Relaxed crystal structures

CaDy2Te4 (P2/m), relaxed in r2SCAN+rVV10:
{"group": "P2/m", "cell": {"a": 7.482, "b": 4.372, "c": 7.647, "beta": 108.08}, "sites": [["Ca", "1a", 0, 0, 0], ["Dy", "1f", 0, 0.5, 0.5], ["Dy", "1g", 0.5, 0, 0.5], ["Te", "2m", 0.2473, 0, 0.7404], ["Te", "2n", 0.2603, 0.5, 0.2534]]}

BaEr2Te4 (Pnma), relaxed in r2SCAN+rVV10:
{"group": "Pnma", "cell": {"a": 13.634, "b": 4.417, "c": 16.06}, "sites": [["Ba", "4c", 0.2381, 0.25, 0.1701], ["Er", "4c", 0.058, 0.25, 0.3905], ["Er", "4c", 0.0815, 0.25, 0.9037], ["Te", "4c", 0.091, 0.25, 0.5758], ["Te", "4c", 0.2959, 0.25, 0.8416], ["Te", "4c", 0.3736, 0.25, 0.5288], ["Te", "4c", 0.4722, 0.25, 0.2841]]}

BaSm2Te4 (Pnma), relaxed in r2SCAN+rVV10:
{"group": "Pnma", "cell": {"a": 13.785, "b": 4.522, "c": 16.407}, "sites": [["Ba", "4c", 0.24, 0.25, 0.1678], ["Sm", "4c", 0.0638, 0.25, 0.3916], ["Sm", "4c", 0.0802, 0.25, 0.9028], ["Te", "4c", 0.0898, 0.25, 0.5789], ["Te", "4c", 0.2936, 0.25, 0.8329], ["Te", "4c", 0.369, 0.25, 0.5287], ["Te", "4c", 0.4751, 0.25, 0.2835]]}

Lu2MgSe4 (Fd-3m), relaxed in r2SCAN+rVV10:
{"group": "Fd-3m", "origin": 2, "cell": {"a": 11.406}, "sites": [["Lu", "16c", 0, 0, 0], ["Mg", "8b", 0.375, 0.375, 0.375], ["Se", "32e", 0.2447, 0.2447, 0.2447]]}

MgSc2S4 (Fd-3m), relaxed in r2SCAN+rVV10:
{"group": "Fd-3m", "origin": 2, "cell": {"a": 10.63}, "sites": [["Mg", "8a", 0.125, 0.125, 0.125], ["Sc", "16d", 0.5, 0.5, 0.5], ["S", "32e", 0.2575, 0.2575, 0.2575]]}

CaPr2Te4 (P2/m), relaxed in r2SCAN+rVV10:
{"group": "P2/m", "cell": {"a": 7.761, "b": 4.527, "c": 7.708, "beta": 108.54}, "sites": [["Ca", "1a", 0, 0, 0], ["Pr", "1f", 0, 0.5, 0.5], ["Pr", "1g", 0.5, 0, 0.5], ["Te", "2m", 0.2484, 0, 0.7495], ["Te", "2n", 0.2555, 0.5, 0.243]]}

SrTm2O4 (Pnma), relaxed in r2SCAN+rVV10:
{"group": "Pnma", "cell": {"a": 9.91, "b": 3.336, "c": 11.703}, "sites": [["Sr", "4c", 0.2473, 0.25, 0.1506], ["Tm", "4c", 0.0759, 0.25, 0.3883], ["Tm", "4c", 0.0775, 0.25, 0.8905], ["O", "4c", 0.0743, 0.25, 0.5769], ["O", "4c", 0.2891, 0.25, 0.8288], ["O", "4c", 0.3762, 0.25, 0.5195], ["O", "4c", 0.4839, 0.25, 0.2833]]}

SrY2O4 (Pnma), relaxed in r2SCAN+rVV10:
{"group": "Pnma", "cell": {"a": 10.014, "b": 3.404, "c": 11.88}, "sites": [["Sr", "4c", 0.2482, 0.25, 0.1498], ["Y", "4c", 0.0787, 0.25, 0.3884], ["Y", "4c", 0.0762, 0.25, 0.8891], ["O", "4c", 0.0742, 0.25, 0.578], ["O", "4c", 0.2875, 0.25, 0.8239], ["O", "4c", 0.3729, 0.25, 0.519], ["O", "4c", 0.487, 0.25, 0.2838]]}
